Relaxed structures: GaSb/In0.6875Al0.3125As0.5Sb0.5 on GaSb(001)

Each layer is strained to the substrate's lattice, and an alloy is one quasirandom cell.

A superlattice of the two layers (Al6As14Ga24In18Sb34), relaxed in r2SCAN:
96
Lattice="8.6394 0 0 0 8.6394 0 0 0 37.0746" pbc="T T T"
Ga 4.354 4.327 0.723
Ga 4.375 8.631 0.746
Ga 8.603 0.069 0.802
Ga 8.627 4.248 0.777
Sb 6.474 0.013 2.345
Sb 2.181 4.317 2.256
Sb 6.477 4.3 2.308
Sb 2.18 8.636 2.253
Ga 2.188 2.155 3.793
Ga 2.164 6.479 3.792
Ga 6.485 6.467 3.826
Ga 6.462 2.167 3.86
Sb 0.02 2.161 5.335
Sb 0.012 6.475 5.342
Sb 4.316 6.476 5.342
Sb 4.308 2.161 5.375
Ga 0.007 0 6.871
Ga 0.008 4.317 6.875
Ga 4.315 4.326 6.886
Ga 4.317 8.631 6.883
Sb 2.159 4.322 8.411
Sb 6.482 4.32 8.405
Sb 2.16 8.635 8.411
Sb 6.483 8.636 8.405
Ga 2.16 2.161 9.933
Ga 6.478 2.158 9.936
Ga 2.16 6.476 9.94
Ga 6.479 6.478 9.943
Sb 0.002 2.16 11.461
Sb 4.314 2.162 11.467
Sb 0.004 6.477 11.465
Sb 4.313 6.475 11.476
Ga 4.302 0.004 12.999
Ga 0 4.318 12.993
Ga 4.315 4.314 13.013
Ga 0.009 8.639 12.986
Sb 2.146 4.31 14.543
Sb 6.487 4.317 14.526
Sb 6.482 8.638 14.489
Sb 2.147 0.006 14.55
Ga 6.499 2.137 16.031
Ga 6.477 6.498 16.032
Ga 2.133 2.164 16.107
Ga 2.148 6.471 16.072
Sb 4.353 2.149 17.547
Sb 8.594 2.143 17.629
Sb 4.332 6.485 17.556
Sb 8.611 6.496 17.578
In 4.343 0.005 19.314
In 4.42 4.31 19.283
In 8.5 4.347 19.335
In 8.599 8.612 19.399
As 2.191 0.012 20.823
Sb 2.163 4.295 20.894
As 6.427 8.554 20.936
As 6.435 4.4 20.982
Al 6.363 6.498 22.337
In 6.444 2.137 22.429
In 2.272 6.598 22.439
In 2.183 2.026 22.502
As 8.617 2.022 23.948
As 4.453 6.519 23.941
Sb 8.523 6.591 23.882
As 4.332 2.132 24.044
Al 4.335 4.346 25.254
In 0.024 4.228 25.375
Al 4.423 8.628 25.359
Al 8.522 0.089 25.456
As 6.441 0.053 26.788
Sb 6.368 4.286 26.909
Sb 2.181 8.599 26.87
Sb 2.302 4.374 26.965
In 6.471 6.624 28.403
In 6.368 2.028 28.532
Al 2.179 6.515 28.51
In 2.277 2.134 28.654
Sb 0.051 6.535 30.078
Sb 4.276 6.54 30.106
As 4.378 2.091 30.231
Sb 8.587 2.122 30.212
In 4.434 4.255 31.706
In 8.487 4.377 31.826
In 4.327 0.053 31.882
In 8.628 8.6 31.964
Sb 2.181 4.287 33.334
As 2.187 0.034 33.42
As 6.416 4.409 33.455
As 6.444 8.552 33.478
In 6.474 2.162 34.932
In 2.291 6.546 34.934
Al 6.361 6.48 34.853
In 2.159 2.095 35.04
As 4.45 6.491 36.444
Sb 8.544 6.484 36.395
As 4.348 2.148 36.514
As 8.61 2.15 36.515
